Relaxed structures from a DFT study of interstitial H in amorphous In-Zn oxide (In:Zn = 1:1)

They can include metastable forms and reference structures, such as a clean host or a free molecule. Learned potentials proposed many of the starting structures, and made any amorphous part.

A periodic cell (HIn36O90Zn36, charge +1), relaxed in r2SCAN:
163
Lattice="12.7562 0 0 0 12.7562 0 0 0 12.7562" pbc="T T T"
In 8.439 6.022 0.147
O 0.478 7.096 0.129
In 4.662 7.706 0.305
O 10.904 12.363 0.349
In 8.995 0.874 0.397
O 6.872 1.585 0.642
O 2.097 3.846 0.56
O 6.906 7.305 0.788
O 3.916 11.156 0.791
O 3.505 1.119 0.862
Zn 4.077 4.422 0.903
O 10.382 6.224 1.025
In 5.498 12.679 0.99
In 11.088 10.391 1.189
In 2.076 12.305 1.174
O 10.396 2.161 1.306
In 10.864 4.187 1.259
O 3.628 6.175 1.304
O 9.166 9.52 1.312
O 0.538 10.652 1.345
O 6.649 10.879 1.276
O 8.173 4.431 1.506
Zn 11.818 0.8 1.587
O 0.863 1.304 1.944
Zn 6.849 3.073 1.898
In 0.188 6.853 2.237
O 8.636 0.28 2.33
O 4.881 8.324 2.317
Zn 4.995 10.234 2.297
O 4.968 3.442 2.404
O 12.694 4.718 2.397
O 11.734 8.534 2.387
In 1.592 3.414 2.513
Zn 3.991 1.778 2.683
In 8.269 11.04 2.687
O 1.816 8.027 2.81
In 6.753 7.459 2.914
O 5.121 0.29 3.118
In 0.995 9.84 3.183
In 3.473 6.922 3.257
In 9.817 8.549 3.288
O 10.351 10.666 3.267
O 10.338 3.79 3.413
Zn 8.659 4.796 3.404
O 8.698 6.741 3.421
O 2.072 11.757 3.371
In 9.735 1.699 3.466
O 11.51 0.453 3.619
O 7.682 9.227 3.595
O 7.616 2.483 3.669
O 5.393 6.087 3.935
Zn 6.769 0.649 4.029
O 2.554 2.063 3.985
O 2.63 4.812 3.952
In 0.817 0.746 4.096
Zn 4.626 4.287 4.113
O 4.926 10.368 4.2
Zn 3.83 11.88 4.383
In 11.924 4.59 4.47
O 0.02 6.501 4.525
O 7.693 11.806 4.637
Zn 11.294 11.481 4.72
O 12.694 9.76 4.938
O 0.195 2.773 5.006
In 6.646 9.964 5.341
O 8.45 4.859 5.463
Zn 8.717 6.827 5.461
O 3.268 7.578 5.488
O 10.071 8.275 5.512
O 9.529 1.635 5.645
Zn 5.181 6.998 5.63
Zn 11.98 7.999 5.562
In 7.76 2.921 5.729
In 2.239 3.409 5.742
O 6.98 7.808 5.729
Zn 1.637 6.616 5.805
O 4.503 3.453 5.947
O 0.497 12.393 5.888
O 6.704 1.118 6.073
O 3.686 12.721 6.141
Zn 11.348 2.293 6.244
Zn 4.805 1.517 6.335
Zn 1.092 10.464 6.261
O 11.178 4.309 6.433
O 10.473 11.451 6.488
In 8.564 12.483 6.47
O 1.704 5.048 6.944
Zn 1.951 0.332 6.996
Zn 9.774 9.59 7.005
O 8.028 10.438 6.988
Zn 3.747 8.679 7.127
O 5.348 9.864 7.072
O 12.716 7.172 7.219
Zn 9.48 4.573 7.345
O 2.692 10.354 7.253
O 2.029 2.222 7.521
Zn 12.493 5.253 7.489
O 5.311 6.503 7.47
Zn 7.208 7.015 7.507
O 7.106 3.449 7.668
In 5.306 4.492 7.767
O 11.498 1.32 7.867
O 8.958 6.322 7.872
O 0.037 10.062 7.934
In 4.418 11.582 7.983
In 11.926 11.966 7.95
O 4.883 0.999 8.342
Zn 6.74 1.639 8.409
Zn 6.883 9.835 8.392
O 8.273 0.397 8.517
O 1.042 12.699 8.732
Zn 1.949 4.763 8.914
In 12.15 8.263 8.898
O 10.176 9.034 8.921
Zn 3.461 2.097 8.997
O 9.654 3.456 9.039
O 12.727 4.095 9.046
Zn 1.83 10.127 8.989
In 0.408 2.03 9.116
O 3.769 4.013 9.073
O 3.673 8.205 9.059
O 7.286 8.124 9.161
In 10.028 1.311 9.464
O 5.932 11.092 9.459
O 6.227 5.307 9.684
Zn 7.848 4.207 9.77
In 9.181 7.217 9.761
In 5.475 7.398 9.789
O 3.236 11.257 9.857
O 10.963 11.98 9.855
O 11.292 6.683 10.151
O 0.949 8.859 10.207
O 6.938 2.471 10.292
In 11.056 4.402 10.387
In 7.396 12.194 10.413
Zn 2.033 12.635 10.441
O 2.222 1.819 10.489
Zn 10.215 10.308 10.533
O 1.745 5.624 10.583
O 11.732 1.793 10.674
H 7.736 1.98 10.688
Zn 4.665 4.684 10.731
In 2.514 7.482 10.677
O 9.004 5.203 11.014
O 8.728 0.957 11.144
O 4.371 6.523 11.329
O 8.485 10.692 11.278
In 4.504 10.672 11.417
Zn 11.957 12.726 11.447
O 5.621 12.658 11.607
O 5.744 8.999 11.666
Zn 5.788 1.942 11.785
O 9.093 7.827 11.76
O 1.047 11.951 11.939
O 11.547 9.511 11.998
O 4.565 3.368 12.079
O 2.962 8.998 12.111
Zn 2.791 2.368 12.242
O 11.926 4.421 12.226
In 11.237 7.369 12.223
In 0.95 9.705 12.207
Zn 0.974 5.158 12.293
In 7.675 9.282 12.604

A periodic cell (HIn36O90Zn36, charge +1), relaxed in HSE06:
163
Lattice="12.7562 0 0 0 12.7562 0 0 0 12.7562" pbc="T T T"
In 8.432 6.008 0.149
O 0.445 7.043 0.181
In 4.73 7.732 0.236
In 8.992 0.879 0.408
O 10.909 12.353 0.369
O 2.109 3.865 0.6
O 6.865 1.598 0.662
O 6.934 7.321 0.764
O 3.916 11.188 0.799
O 3.496 1.124 0.876
Zn 4.078 4.439 0.919
O 10.371 6.147 0.985
In 5.497 12.705 0.994
In 10.935 4.16 1.229
In 11.097 10.389 1.201
In 2.083 12.306 1.19
O 10.389 2.17 1.293
O 3.704 6.226 1.266
O 9.167 9.557 1.329
O 6.675 10.957 1.32
O 0.55 10.635 1.355
O 8.052 4.485 1.532
Zn 11.802 0.798 1.607
Zn 6.806 3.082 1.93
O 0.859 1.295 1.952
O 8.669 0.285 2.334
In 0.183 6.844 2.269
O 4.944 8.375 2.251
Zn 5.044 10.277 2.302
O 4.918 3.462 2.442
O 12.698 4.698 2.412
O 11.704 8.501 2.359
In 1.583 3.413 2.529
Zn 3.987 1.776 2.696
In 8.29 11.056 2.708
In 6.795 7.48 2.867
O 1.803 8.008 2.867
O 5.118 0.296 3.131
In 3.567 7.047 3.173
In 1.005 9.839 3.187
In 9.834 8.582 3.32
O 10.376 10.674 3.276
O 10.332 3.787 3.385
Zn 8.668 4.817 3.373
O 8.723 6.769 3.389
O 2.068 11.754 3.374
In 9.728 1.71 3.465
O 11.503 0.475 3.629
O 7.691 9.237 3.603
O 7.613 2.47 3.679
O 5.414 6.128 3.889
Zn 6.769 0.641 4.047
O 2.529 2.094 3.977
O 2.583 4.872 4.024
In 0.809 0.745 4.087
Zn 4.577 4.352 4.128
O 4.937 10.364 4.21
Zn 3.83 11.869 4.397
In 11.898 4.551 4.473
O 12.753 6.454 4.518
Zn 11.297 11.499 4.74
O 7.706 11.805 4.652
O 12.707 9.721 4.923
O 0.19 2.757 5.009
In 6.652 9.967 5.348
Zn 8.729 6.832 5.405
O 3.329 7.564 5.421
O 8.466 4.864 5.455
Zn 1.806 6.358 5.459
O 10.09 8.27 5.509
O 9.527 1.626 5.637
Zn 5.226 7.01 5.612
Zn 12.019 7.955 5.612
In 7.785 2.918 5.717
O 7.015 7.82 5.743
In 2.216 3.352 5.778
O 4.471 3.438 5.944
O 0.483 12.395 5.864
O 6.716 1.119 6.08
O 3.678 12.716 6.154
Zn 4.816 1.5 6.34
Zn 11.344 2.263 6.258
Zn 1.036 10.464 6.276
O 11.177 4.274 6.429
O 10.466 11.457 6.506
In 8.559 12.474 6.488
O 1.684 5.043 6.896
Zn 1.93 0.295 7.008
Zn 3.681 8.713 7.048
Zn 9.766 9.581 7.009
O 8.016 10.432 6.996
O 5.323 9.863 7.063
O 12.558 7.16 7.301
O 2.66 10.386 7.254
Zn 9.502 4.573 7.356
O 5.387 6.417 7.421
O 1.999 2.188 7.537
Zn 12.497 5.259 7.461
Zn 7.279 6.993 7.483
O 7.122 3.425 7.639
In 5.308 4.42 7.755
O 11.496 1.31 7.891
O 12.75 10.068 7.946
O 8.972 6.283 7.96
In 4.418 11.578 7.99
In 11.896 11.966 7.987
O 4.878 1.012 8.341
Zn 6.754 1.623 8.4
Zn 6.855 9.813 8.398
O 8.298 0.399 8.528
O 1.026 12.674 8.749
Zn 1.928 4.798 8.896
In 12.118 8.267 8.943
O 10.149 9.028 8.948
Zn 3.443 2.1 8.999
O 3.738 4.019 9.041
O 12.734 4.1 9.046
O 3.628 8.116 8.95
Zn 1.784 10.178 8.984
In 0.399 2.03 9.137
O 9.678 3.457 9.079
O 7.236 8.088 9.164
O 5.948 11.133 9.428
In 10.035 1.318 9.496
In 5.415 7.252 9.568
O 6.184 5.217 9.654
Zn 7.852 4.2 9.777
In 9.158 7.231 9.807
O 3.247 11.257 9.864
O 10.951 11.969 9.874
O 11.275 6.7 10.223
O 0.941 8.879 10.207
O 6.958 2.451 10.29
In 11.059 4.464 10.38
In 7.393 12.194 10.426
O 2.22 1.819 10.502
Zn 10.198 10.303 10.545
Zn 2.036 12.64 10.451
O 1.797 5.655 10.588
In 2.533 7.525 10.644
O 11.751 1.749 10.678
H 7.744 1.96 10.686
Zn 4.594 4.694 10.725
O 8.975 5.225 11.019
O 8.729 0.941 11.165
O 4.412 6.582 11.255
O 8.475 10.7 11.281
In 4.5 10.716 11.444
Zn 11.953 12.705 11.463
O 5.628 12.673 11.616
Zn 5.807 1.973 11.795
O 9.105 7.846 11.792
O 5.76 9.126 11.765
O 11.568 9.512 12.025
O 1.064 11.948 11.959
O 4.556 3.383 12.08
O 2.948 9.013 12.09
O 11.961 4.348 12.191
In 0.959 9.735 12.198
Zn 2.788 2.382 12.263
Zn 0.977 5.172 12.277
In 11.228 7.391 12.274
In 7.693 9.308 12.62

A periodic cell (In36O90Zn36), relaxed in r2SCAN:
162
Lattice="12.7562 0 0 0 12.7562 0 0 0 12.7562" pbc="T T T"
O 0.468 7.094 0.147
In 8.43 6.01 0.169
In 4.642 7.669 0.302
O 10.931 12.335 0.335
In 9.006 0.849 0.357
O 2.114 3.829 0.552
O 6.875 1.552 0.653
O 6.895 7.296 0.793
O 3.895 11.129 0.785
O 3.488 1.092 0.888
Zn 4.101 4.419 0.919
O 10.385 6.19 1.03
In 5.464 12.68 0.965
In 11.079 10.368 1.173
In 2.06 12.277 1.173
O 10.403 2.143 1.28
In 10.9 4.158 1.254
O 3.597 6.156 1.324
O 9.158 9.503 1.296
O 0.53 10.613 1.334
O 6.628 10.866 1.26
O 8.113 4.425 1.515
Zn 11.823 0.779 1.575
Zn 6.815 3.046 1.897
O 0.858 1.293 1.956
O 8.695 0.227 2.28
In 0.168 6.826 2.254
O 4.866 8.306 2.31
Zn 4.984 10.219 2.282
O 4.948 3.42 2.45
O 12.697 4.692 2.421
O 11.729 8.518 2.397
In 1.609 3.41 2.51
Zn 3.974 1.754 2.705
In 8.25 11.022 2.664
O 1.791 8 2.845
In 6.742 7.448 2.923
O 5.091 0.25 3.11
In 0.954 9.814 3.185
In 3.465 6.913 3.272
In 9.809 8.547 3.298
O 10.344 10.648 3.257
In 9.731 1.662 3.437
O 10.328 3.762 3.391
Zn 8.659 4.809 3.365
O 8.703 6.754 3.397
O 2.037 11.73 3.371
O 11.509 0.423 3.609
O 7.603 2.381 3.62
O 7.668 9.221 3.585
O 5.378 6.072 3.929
Zn 6.721 0.599 4.043
O 2.532 2.055 4.002
O 2.623 4.798 3.979
In 0.8 0.739 4.111
Zn 4.622 4.27 4.158
O 4.915 10.341 4.189
Zn 3.799 11.838 4.373
In 11.884 4.552 4.504
O 12.742 6.465 4.541
O 7.69 11.785 4.623
Zn 11.275 11.463 4.717
O 12.675 9.737 4.952
O 0.169 2.755 5.057
In 6.635 9.94 5.335
O 8.395 4.851 5.356
Zn 8.717 6.792 5.466
O 3.259 7.544 5.509
O 10.056 8.262 5.512
O 9.526 1.605 5.614
In 7.756 2.898 5.641
Zn 11.963 7.971 5.582
Zn 5.172 6.931 5.651
O 6.963 7.785 5.71
In 2.24 3.387 5.77
Zn 1.623 6.578 5.806
O 0.488 12.381 5.904
O 4.516 3.431 5.982
O 6.694 1.102 6.064
O 3.654 12.698 6.109
Zn 4.789 1.487 6.33
Zn 11.305 2.285 6.283
Zn 1.078 10.45 6.266
O 11.077 4.293 6.464
O 10.462 11.433 6.484
In 8.552 12.471 6.462
Zn 1.949 0.32 7.011
O 1.661 5.019 6.951
Zn 9.765 9.569 7.013
O 8.02 10.419 6.975
Zn 3.748 8.66 7.134
O 5.341 9.854 7.066
O 12.691 7.139 7.233
O 2.676 10.325 7.262
Zn 9.334 4.485 7.422
Zn 12.443 5.21 7.496
O 5.333 6.425 7.469
Zn 7.198 7.01 7.503
O 2.043 2.203 7.553
O 7.265 3.471 7.579
O 8.967 6.318 7.817
O 11.479 1.305 7.898
In 5.433 4.428 7.856
O 0.01 10.049 7.937
In 4.407 11.561 7.98
In 11.906 11.961 7.952
O 4.867 0.939 8.295
Zn 6.759 1.646 8.403
Zn 6.883 9.836 8.395
O 8.278 0.379 8.496
O 1.041 12.663 8.751
Zn 1.975 4.738 8.914
In 12.143 8.236 8.909
O 10.168 8.998 8.922
Zn 3.529 2.096 9.023
O 12.732 4.059 9.048
Zn 1.779 10.169 8.996
In 0.418 2.001 9.131
O 9.656 3.418 9.116
O 3.807 4.022 9.093
O 7.301 8.125 9.146
O 3.734 8.179 9.056
In 9.997 1.292 9.516
O 5.928 11.082 9.46
O 6.336 5.358 9.717
In 9.16 7.155 9.744
In 5.514 7.374 9.834
O 3.229 11.232 9.859
O 10.955 11.949 9.862
Zn 7.846 4.014 10
O 6.532 2.614 10.055
O 11.27 6.646 10.15
O 0.958 8.838 10.196
In 11.081 4.365 10.405
In 7.369 12.235 10.407
O 2.263 1.809 10.499
O 1.671 5.655 10.542
Zn 10.18 10.282 10.519
Zn 2.065 12.636 10.461
In 2.549 7.462 10.634
O 11.749 1.756 10.694
Zn 4.824 4.594 10.747
O 8.674 0.964 11.141
O 9.018 5.143 11.074
O 4.37 6.456 11.336
O 8.451 10.684 11.252
In 4.518 10.653 11.405
Zn 11.981 12.68 11.434
O 5.596 12.619 11.61
Zn 6.016 1.965 11.718
O 9.077 7.791 11.745
O 5.737 8.957 11.652
O 1.062 11.91 11.934
O 11.539 9.473 11.988
O 2.968 8.953 12.103
Zn 2.89 2.36 12.242
O 4.654 3.347 12.161
O 11.966 4.417 12.235
In 11.227 7.333 12.216
In 0.951 9.639 12.214
Zn 1.016 5.16 12.29
In 7.666 9.269 12.585

A periodic cell (HIn36O90Zn36, charge -1), relaxed in r2SCAN:
163
Lattice="12.7562 0 0 0 12.7562 0 0 0 12.7562" pbc="T T T"
O 0.463 7.14 0.107
In 8.975 0.95 0.308
In 4.732 7.655 0.259
O 10.902 12.352 0.3
O 2.14 3.834 0.527
O 6.846 1.665 0.551
O 3.923 11.134 0.693
Zn 4.231 4.361 0.835
O 3.471 1.069 0.873
O 6.886 7.413 0.891
In 5.471 12.736 0.915
In 10.56 4.26 1.109
In 11.12 10.377 1.089
In 2.038 12.242 1.11
O 10.395 2.181 1.23
O 3.663 6.117 1.177
O 9.208 9.514 1.246
O 0.626 10.503 1.176
O 6.631 10.912 1.203
O 10.684 6.355 1.379
Zn 11.787 0.822 1.541
O 8.25 4.477 1.611
O 0.828 1.275 1.914
Zn 6.889 3.104 1.875
O 8.65 0.28 2.205
In 12.689 6.753 2.241
Zn 5 10.229 2.212
O 4.819 8.314 2.296
In 1.527 3.392 2.439
O 4.979 3.404 2.369
O 12.632 4.605 2.438
O 11.803 8.668 2.42
In 8.261 11.067 2.598
Zn 3.95 1.775 2.668
O 1.69 7.85 2.858
O 5.053 0.26 3.066
In 3.47 6.874 3.146
In 6.719 7.478 3.052
In 0.911 9.731 3.124
O 10.331 10.703 3.206
In 9.831 8.59 3.253
O 1.976 11.691 3.313
In 9.693 1.67 3.411
O 10.254 3.724 3.423
Zn 8.675 4.902 3.422
O 8.721 6.839 3.481
O 7.67 9.289 3.534
O 11.472 0.432 3.584
O 7.542 2.348 3.604
O 2.467 2.072 3.901
O 5.325 6.045 3.929
Zn 6.658 0.613 4.032
O 2.57 4.875 3.95
In 0.762 0.728 4.061
Zn 4.613 4.234 4.079
O 4.875 10.378 4.115
Zn 3.742 11.853 4.326
In 11.849 4.476 4.471
O 12.643 6.427 4.548
O 7.671 11.829 4.561
Zn 11.269 11.45 4.693
O 12.695 9.724 4.952
O 0.153 2.703 5.082
O 8.273 4.902 5.326
In 6.593 9.979 5.253
Zn 1.706 6.38 5.436
Zn 8.849 6.794 5.5
O 10.088 8.346 5.485
O 9.492 1.605 5.596
In 7.708 2.942 5.592
O 3.317 7.456 5.55
O 6.79 7.791 5.568
Zn 11.989 7.958 5.635
O 4.423 3.296 5.746
In 2.259 3.351 5.705
Zn 5.12 6.655 5.798
O 0.478 12.386 5.883
O 6.705 1.113 6.095
O 3.636 12.702 6.09
Zn 4.786 1.503 6.298
Zn 11.266 2.268 6.252
Zn 1.052 10.451 6.277
In 8.551 12.497 6.401
O 11.02 4.262 6.464
O 10.475 11.463 6.478
O 1.602 5.015 6.831
O 8.03 10.443 6.867
Zn 1.931 0.347 6.971
Zn 3.753 8.725 7.011
Zn 9.778 9.596 7.005
O 5.314 9.98 6.986
O 12.56 7.132 7.31
Zn 7.26 7.172 7.333
O 2.64 10.336 7.285
Zn 12.393 5.22 7.447
O 2.066 2.23 7.532
Zn 9.295 4.489 7.482
O 7.45 3.446 7.576
O 9.039 6.409 7.614
O 5.573 6.259 7.665
O 11.483 1.33 7.896
O 12.741 10.058 7.997
In 4.357 11.609 7.975
In 11.906 11.979 7.951
O 4.899 0.976 8.294
Zn 6.811 1.642 8.336
Zn 6.857 9.997 8.285
O 8.289 0.349 8.492
In 5.995 4.493 8.646
Zn 2.029 4.748 8.726
O 1.043 12.683 8.722
O 3.906 8.238 8.944
O 10.142 9.031 8.936
Zn 3.57 2.188 8.953
O 0.086 4.12 9.039
O 3.938 4.104 9.003
In 12.079 8.214 8.969
O 7.367 8.301 8.954
Zn 1.722 10.201 9.023
In 0.453 2.035 9.079
O 9.729 3.484 9.199
In 10.005 1.306 9.481
O 5.894 11.115 9.46
In 9.061 7.147 9.626
In 5.707 7.477 9.794
O 3.198 11.24 9.87
O 10.976 12.022 9.891
O 6.59 2.823 9.979
O 7.274 5.699 9.98
O 11.119 6.562 10.139
O 0.999 8.723 10.174
O 2.257 1.892 10.399
Zn 8.194 3.816 10.444
In 2.711 7.495 10.445
In 7.395 12.199 10.417
Zn 2.077 12.691 10.44
In 11.247 4.215 10.508
Zn 10.24 10.31 10.529
O 2.043 5.526 10.576
O 11.738 1.909 10.665
Zn 3.884 4.691 10.891
O 8.634 1.029 11.08
O 4.548 6.489 11.177
O 8.477 10.631 11.238
In 4.539 10.662 11.38
Zn 12.004 0.052 11.456
Zn 5.918 2.057 11.61
O 5.799 8.965 11.584
O 5.618 12.703 11.553
O 8.905 7.451 11.735
O 9.376 4.453 11.834
O 11.483 9.318 11.94
O 4.442 3.256 11.979
O 1.05 12.288 11.972
O 3.034 8.856 12.053
In 11.058 7.124 12.232
Zn 2.74 2.257 12.25
O 12.036 4.69 12.313
In 0.927 9.152 12.328
Zn 1.116 5.254 12.352
H 6.246 4.829 12.602
In 7.722 9.182 12.585
In 7.802 5.737 12.658

A periodic cell (HIn36O90Zn36, charge -1), relaxed in HSE06:
163
Lattice="12.7562 0 0 0 12.7562 0 0 0 12.7562" pbc="T T T"
O 0.424 7.104 0.109
In 8.97 0.94 0.319
In 4.723 7.667 0.253
O 10.902 12.332 0.313
O 6.852 1.659 0.563
O 2.141 3.825 0.554
O 3.929 11.139 0.674
O 3.469 1.058 0.88
Zn 4.178 4.34 0.875
O 6.881 7.419 0.884
In 5.467 12.743 0.914
In 10.574 4.235 1.072
In 11.113 10.364 1.093
In 2.042 12.228 1.109
O 10.382 2.172 1.227
O 3.697 6.124 1.183
O 9.195 9.521 1.248
O 0.622 10.47 1.167
O 6.639 10.937 1.217
O 10.685 6.315 1.336
Zn 11.771 0.806 1.557
O 8.247 4.477 1.622
O 0.815 1.264 1.924
Zn 6.892 3.099 1.891
O 8.673 0.271 2.211
In 12.671 6.739 2.24
Zn 5.015 10.242 2.214
O 4.817 8.328 2.28
In 1.491 3.364 2.436
O 4.982 3.405 2.387
O 12.639 4.608 2.449
O 11.778 8.643 2.419
In 8.262 11.068 2.606
Zn 3.953 1.771 2.674
O 1.677 7.837 2.842
In 6.713 7.494 3.024
O 5.064 0.262 3.062
In 3.472 6.894 3.127
In 0.899 9.712 3.113
O 10.333 10.695 3.204
In 9.819 8.604 3.27
O 1.973 11.675 3.293
In 9.696 1.67 3.413
O 10.276 3.71 3.417
Zn 8.723 4.915 3.422
O 8.705 6.855 3.46
O 7.659 9.292 3.536
O 11.472 0.435 3.595
O 7.562 2.343 3.611
O 2.449 2.085 3.883
O 5.326 6.077 3.915
Zn 6.67 0.609 4.035
O 2.571 4.899 3.959
In 0.765 0.719 4.051
Zn 4.588 4.263 4.081
O 4.897 10.387 4.12
Zn 3.741 11.844 4.33
In 11.853 4.466 4.474
O 12.638 6.41 4.548
O 7.685 11.825 4.569
Zn 11.266 11.452 4.698
O 12.715 9.711 4.943
O 0.159 2.702 5.074
O 8.314 4.89 5.332
In 6.6 9.981 5.261
Zn 1.736 6.345 5.404
Zn 8.794 6.828 5.487
O 3.32 7.474 5.545
O 10.087 8.352 5.474
O 9.496 1.597 5.592
In 7.735 2.936 5.588
O 6.825 7.8 5.603
Zn 11.986 7.94 5.632
In 2.249 3.343 5.705
O 4.39 3.28 5.729
Zn 5.129 6.689 5.78
O 0.489 12.39 5.864
O 6.713 1.121 6.084
O 3.63 12.697 6.096
Zn 4.791 1.497 6.297
Zn 11.272 2.261 6.258
Zn 1.032 10.461 6.293
In 8.551 12.501 6.407
O 11.037 4.253 6.462
O 10.478 11.473 6.49
O 1.606 5.008 6.829
O 8.027 10.459 6.871
Zn 1.92 0.351 6.975
Zn 3.741 8.735 7.024
Zn 9.772 9.601 6.999
O 5.307 9.996 6.984
O 12.536 7.135 7.327
O 2.634 10.345 7.302
Zn 12.408 5.217 7.445
Zn 7.241 7.143 7.381
O 2.05 2.232 7.535
Zn 9.3 4.514 7.462
O 7.435 3.448 7.555
O 5.546 6.248 7.642
O 9.042 6.432 7.614
O 11.48 1.323 7.906
O 12.733 10.069 8.013
In 4.354 11.612 7.978
In 11.893 11.981 7.977
O 4.897 0.975 8.287
Zn 6.812 1.652 8.34
Zn 6.844 9.998 8.28
O 8.294 0.362 8.495
In 5.987 4.491 8.613
Zn 2.037 4.737 8.728
O 1.03 12.687 8.729
Zn 3.563 2.186 8.947
O 10.151 9.026 8.94
O 0.089 4.116 9.048
O 3.95 4.099 9.009
O 3.912 8.221 8.956
In 12.081 8.214 8.976
O 7.353 8.313 8.975
Zn 1.721 10.2 9.036
In 0.446 2.034 9.088
O 9.73 3.496 9.199
In 9.997 1.32 9.487
O 5.899 11.141 9.453
In 9.061 7.162 9.619
In 5.708 7.478 9.806
O 7.271 5.716 9.887
O 3.204 11.244 9.886
O 10.967 12.018 9.898
O 6.6 2.842 9.977
O 11.109 6.574 10.165
O 0.995 8.713 10.183
O 2.259 1.891 10.398
Zn 8.186 3.898 10.42
In 2.718 7.498 10.449
In 7.4 12.2 10.423
Zn 2.064 12.69 10.448
In 11.243 4.216 10.506
Zn 10.225 10.31 10.527
O 11.728 1.898 10.648
O 2.062 5.536 10.576
Zn 3.909 4.7 10.89
O 8.65 0.994 11.096
O 4.563 6.5 11.182
O 8.457 10.619 11.23
In 4.565 10.698 11.376
Zn 11.992 0.053 11.464
Zn 5.947 2.097 11.625
O 5.782 8.989 11.6
O 5.638 12.698 11.563
O 8.884 7.462 11.726
O 9.395 4.488 11.827
O 4.447 3.274 12.001
O 11.477 9.307 11.957
O 1.05 12.337 11.998
O 3.005 8.814 12.074
In 11.023 7.155 12.233
Zn 2.749 2.255 12.254
O 12.07 4.559 12.31
Zn 1.103 5.228 12.331
In 0.917 9.095 12.348
H 6.364 4.804 12.421
In 7.715 9.19 12.586
In 7.841 5.751 12.705

A periodic cell (HIn36O90Zn36, charge +1), relaxed in r2SCAN:
163
Lattice="12.7562 0 0 0 12.7562 0 0 0 12.7562" pbc="T T T"
O 0.465 7.175 0.161
In 9.037 0.843 0.314
In 8.399 5.989 0.321
In 4.709 7.667 0.286
O 10.909 12.328 0.288
O 2.184 3.826 0.513
O 6.865 1.581 0.592
O 3.911 11.126 0.696
O 3.502 1.068 0.83
O 6.906 7.379 0.854
In 5.466 12.684 0.921
In 10.85 4.165 1.088
Zn 4.099 4.448 1.054
In 11.103 10.348 1.101
In 2.038 12.247 1.106
O 10.413 2.146 1.216
O 3.513 6.201 1.196
O 10.423 6.251 1.157
O 0.583 10.518 1.212
O 6.633 10.862 1.215
O 9.203 9.479 1.255
Zn 11.802 0.772 1.554
O 7.661 4.67 1.735
O 0.834 1.303 1.902
Zn 6.767 3.006 1.889
O 8.686 0.244 2.22
Zn 4.989 10.194 2.216
In 0.038 6.796 2.3
O 4.843 8.27 2.314
O 4.881 3.344 2.4
O 12.632 4.664 2.38
O 11.753 8.582 2.419
In 1.537 3.394 2.459
In 8.252 11.038 2.61
Zn 3.889 1.7 2.69
O 1.714 7.935 2.9
In 6.711 7.4 3.043
O 5.045 0.228 3.061
In 3.433 6.888 3.235
In 0.899 9.79 3.15
O 10.339 10.677 3.201
O 10.23 3.768 3.302
In 9.795 8.578 3.279
O 1.97 11.721 3.316
In 9.681 1.675 3.407
Zn 8.581 4.828 3.408
O 8.731 6.784 3.453
O 7.656 9.239 3.521
O 11.466 0.432 3.575
O 7.54 2.335 3.603
O 2.444 2.029 3.944
O 2.568 4.799 3.86
Zn 6.644 0.595 4.031
O 5.279 6.026 3.955
In 0.744 0.731 4.073
Zn 4.596 4.206 4.108
O 4.841 10.349 4.108
Zn 3.738 11.836 4.353
In 11.783 4.509 4.459
O 12.63 6.435 4.539
O 7.65 11.801 4.548
Zn 11.236 11.463 4.693
O 0.106 2.748 5.037
O 12.66 9.752 4.955
In 6.579 9.946 5.223
O 8.291 4.852 5.351
Zn 8.796 6.77 5.489
O 10.039 8.333 5.496
O 9.479 1.614 5.586
In 7.671 2.916 5.614
O 3.269 7.459 5.581
O 6.798 7.754 5.576
Zn 11.927 7.988 5.578
In 2.23 3.385 5.684
Zn 1.562 6.588 5.733
O 4.397 3.306 5.791
Zn 5.095 6.645 5.811
O 0.45 12.407 5.906
O 6.681 1.088 6.08
O 3.62 12.7 6.115
Zn 11.252 2.277 6.247
Zn 4.766 1.505 6.304
Zn 1.03 10.469 6.286
In 8.516 12.491 6.389
O 10.988 4.277 6.46
O 10.442 11.479 6.473
O 1.579 5.008 6.846
O 5.276 9.988 6.924
O 8.003 10.444 6.861
Zn 1.908 0.369 6.981
Zn 3.747 8.732 7.035
Zn 9.749 9.609 7.003
O 12.675 7.144 7.22
O 2.613 10.33 7.304
Zn 12.365 5.207 7.443
Zn 7.236 7.129 7.359
O 2.032 2.251 7.537
Zn 9.259 4.477 7.494
O 7.389 3.406 7.62
O 9.03 6.394 7.624
O 5.532 6.252 7.653
O 11.44 1.367 7.913
In 11.865 12.017 7.943
O 12.712 10.098 7.992
In 4.337 11.609 7.961
Zn 6.777 9.912 8.204
O 4.902 0.995 8.317
Zn 6.773 1.651 8.375
O 8.261 0.361 8.501
In 5.935 4.503 8.634
Zn 1.993 4.747 8.729
O 1.016 12.703 8.751
Zn 3.546 2.198 8.926
In 12.126 8.216 8.898
O 10.183 9.018 8.908
O 0.063 4.12 9.037
O 3.996 8.267 8.963
O 7.377 8.294 8.957
Zn 1.672 10.296 9.037
In 0.426 2.039 9.089
O 3.894 4.115 9.062
O 9.661 3.523 9.261
O 5.865 11.055 9.409
In 9.957 1.345 9.508
In 9.091 7.183 9.604
In 5.76 7.466 9.882
O 3.195 11.28 9.87
O 10.928 12.045 9.887
O 7.213 5.718 9.958
O 6.521 2.934 10.129
O 11.164 6.554 10.088
O 0.995 8.76 10.16
In 7.483 11.996 10.283
O 2.291 1.927 10.434
In 2.732 7.578 10.408
Zn 8.146 4.016 10.522
In 11.236 4.229 10.5
O 1.975 5.631 10.547
Zn 10.316 10.274 10.516
Zn 2.084 12.728 10.462
O 11.703 1.912 10.681
Zn 3.725 4.794 10.894
O 8.516 0.976 11.101
O 4.53 6.51 11.233
O 8.562 10.577 11.251
Zn 12.007 0.03 11.432
In 4.529 10.644 11.36
Zn 6.48 1.625 11.468
H 5.421 3.491 11.583
O 5.8 8.969 11.607
O 5.75 12.543 11.56
O 9.008 7.553 11.688
O 11.534 9.349 11.937
O 9.365 4.421 11.955
O 3.034 8.897 12.046
O 1.043 12.216 11.96
O 4.579 3.538 12.077
In 11.167 7.179 12.161
Zn 2.81 2.268 12.253
O 12.141 4.676 12.256
In 0.951 9.227 12.322
Zn 1.185 5.322 12.38
In 7.702 9.21 12.601
